Relaxed surfaces of ZnAlTeAs (P-421m)

Miller indices refer to the conventional cell with roughly a = 5.9 Å, c = 11.9 Å. A slab's termination, or an adsorbate's site, needn't be the most stable one. Unless it was free, the lattice is the bulk crystal's, which may come from another functional.

A (001) slab (4 Al, 4 As, 4 Te and 4 Zn atoms), relaxed in r2SCAN:
16
Lattice="5.8774 0 0 0 5.8774 0 0 0 26.1167" pbc="T T F"
Te 4.619 1.204 8.658
Zn 2.939 2.939 8.664
Te 1.258 4.673 8.658
Al 2.939 0 10.387
Zn 0 2.939 10.397
As 1.508 1.495 11.689
As 4.369 4.382 11.689
Al 0 0 13.007
Al 2.939 2.939 13.11
As 4.447 1.443 14.428
As 1.431 4.434 14.428
Zn 2.939 0 15.72
Al 0 2.939 15.729
Zn 0 0 17.452
Te 1.681 1.734 17.458
Te 4.197 4.143 17.458

A (001) slab (4 Al, 4 As, 4 Te and 4 Zn atoms), relaxed in r2SCAN with the first 6 atoms held:
16
Lattice="5.8774 0 0 0 5.8774 0 0 0 24.4611" pbc="T T F"
Te 4.412 1.473 10.311
Te 1.465 4.404 10.311
Al 2.939 0 11.966
Zn 0 2.939 12.033
As 1.484 1.455 13.278
As 4.394 4.422 13.278
Te 0.996 1.943 7.112
Te 4.882 3.934 7.112
Zn 0 0 8.698
Zn 2.939 2.939 8.698
Al 0 0 14.655
Al 2.939 2.939 14.655
As 4.555 1.617 16.058
As 1.322 4.261 16.058
Zn 2.939 0 16.472
Al 0 2.939 17.98

A (102) slab (12 Al, 12 As, 12 Te and 12 Zn atoms), relaxed in r2SCAN:
48
Lattice="5.8774 0 0 0 16.696 0 0 0 25.1857" pbc="T T F"
Te 1.478 6.328 6.931
Te 1.5 10.741 7.145
As 1.533 1.944 7.207
As 1.554 14.722 7.421
Zn 0.477 4.019 7.717
Zn 0.361 8.501 7.742
Al 0.333 0.02 8.043
Al 0.255 12.839 8.087
Al 2.857 1.96 9.223
Zn 2.764 6.391 9.196
Te 4.287 4.223 9.338
Te 4.295 8.542 9.442
As 4.297 0.009 9.536
Zn 2.778 10.771 9.536
Al 2.864 14.679 9.518
As 4.315 12.675 9.639
Te 1.408 2.135 11.492
Zn 5.773 4.287 11.516
Te 1.389 6.455 11.476
As 1.364 10.61 11.545
Zn 5.805 16.57 11.479
As 1.404 14.623 11.553
Al 5.771 8.66 11.672
Al 5.789 12.627 11.652
Al 2.85 10.564 13.534
Al 2.833 14.531 13.514
As 4.342 8.568 13.633
As 4.302 12.581 13.641
Te 4.328 0.04 13.709
Zn 2.834 2.208 13.67
Te 4.347 4.36 13.694
Zn 2.866 6.621 13.707
As 1.376 10.516 15.547
Zn 5.716 12.42 15.649
As 1.358 6.487 15.65
Al 5.803 8.513 15.667
Te 1.356 14.649 15.744
Te 1.348 2.272 15.848
Zn 5.702 0.104 15.99
Al 5.796 4.535 15.963
Al 3.271 6.475 17.143
Al 3.193 10.352 17.099
Zn 3.3 14.691 17.444
Zn 3.415 2.476 17.469
As 4.492 8.469 17.764
As 4.472 4.551 17.979
Te 4.439 12.45 18.04
Te 4.417 0.167 18.255

A (110) slab (12 Al, 12 As, 12 Te and 12 Zn atoms), relaxed in r2SCAN with the first 16 atoms held:
48
Lattice="8.3119 0 0 0 11.8567 0 0 0 24.6702" pbc="T T F"
Al 6.234 3.246 11.286
Zn 2.078 3.313 11.286
As 4.176 4.558 11.286
As 8.292 4.558 11.286
Zn 6.234 8.544 11.286
Al 2.078 8.611 11.286
Te 4.162 10.266 11.286
Te 8.306 10.266 11.286
As 2.078 7.299 13.344
Zn 0 0 13.364
Zn 4.156 0 13.364
Te 2.078 1.59 13.358
Te 6.234 1.59 13.37
Al 0 5.928 13.364
Al 4.156 5.928 13.364
As 6.234 7.299 13.384
Te 4.169 10.339 6.868
Te 8.299 10.339 6.868
As 0.024 4.751 7.007
As 4.132 4.751 7.007
Zn 6.234 3.7 7.518
Al 2.078 3.684 7.566
Zn 2.078 9.007 7.707
Al 6.234 9.035 7.706
Zn 4.163 11.811 9.109
Zn 8.305 11.811 9.109
Te 2.078 1.545 9.154
Te 6.234 1.565 9.168
Al 0.012 5.875 9.164
Al 4.143 5.875 9.164
As 6.234 7.242 9.242
As 2.078 7.261 9.293
As 4.157 4.49 15.38
As 8.311 4.49 15.38
Al 2.078 3.223 15.498
Zn 2.078 8.452 15.519
Al 6.234 8.608 15.471
Te 0.024 10.268 15.476
Te 4.132 10.268 15.476
Zn 6.234 3.208 15.597
Al 0.05 6.322 16.968
Al 4.106 6.322 16.968
Zn 4.214 0.44 17.066
Zn 8.254 0.44 17.066
As 6.234 7.422 17.591
Te 2.078 1.745 17.702
As 2.078 7.414 17.745
Te 6.234 1.754 17.853

A (100) slab (8 Al, 8 As, 8 Te and 8 Zn atoms), relaxed in r2SCAN:
32
Lattice="5.8774 0 0 0 11.8567 0 0 0 28.9535" pbc="T T F"
Te 4.141 10.36 8.442
Zn 0.064 8.646 8.458
As 1.625 6.994 8.69
Al 2.917 8.549 10.059
Zn 5.453 11.507 10.415
Al 0.416 6.186 10.653
Te 4.331 1.756 11.287
As 1.62 4.356 11.565
As 4.362 7.311 11.605
Te 1.511 10.269 11.571
Zn 3.039 0.171 12.921
Al 5.86 3.232 12.956
Al 2.899 5.849 13.056
Zn 5.851 8.597 13.101
Te 1.424 1.528 14.473
As 4.441 4.53 14.464
As 1.502 7.327 14.49
Te 4.362 10.328 14.48
Zn 2.913 3.259 15.852
Al 5.837 6.008 15.897
Al 2.921 8.624 15.998
Zn 0.101 11.685 16.033
As 1.423 4.546 17.348
Te 4.449 1.588 17.383
As 4.559 7.5 17.389
Te 1.392 10.101 17.667
Al 3.355 5.671 18.301
Zn 2.514 0.349 18.539
Al 5.855 3.308 18.894
As 4.564 4.863 20.263
Te 1.202 1.497 20.511
Zn 3.003 3.211 20.496
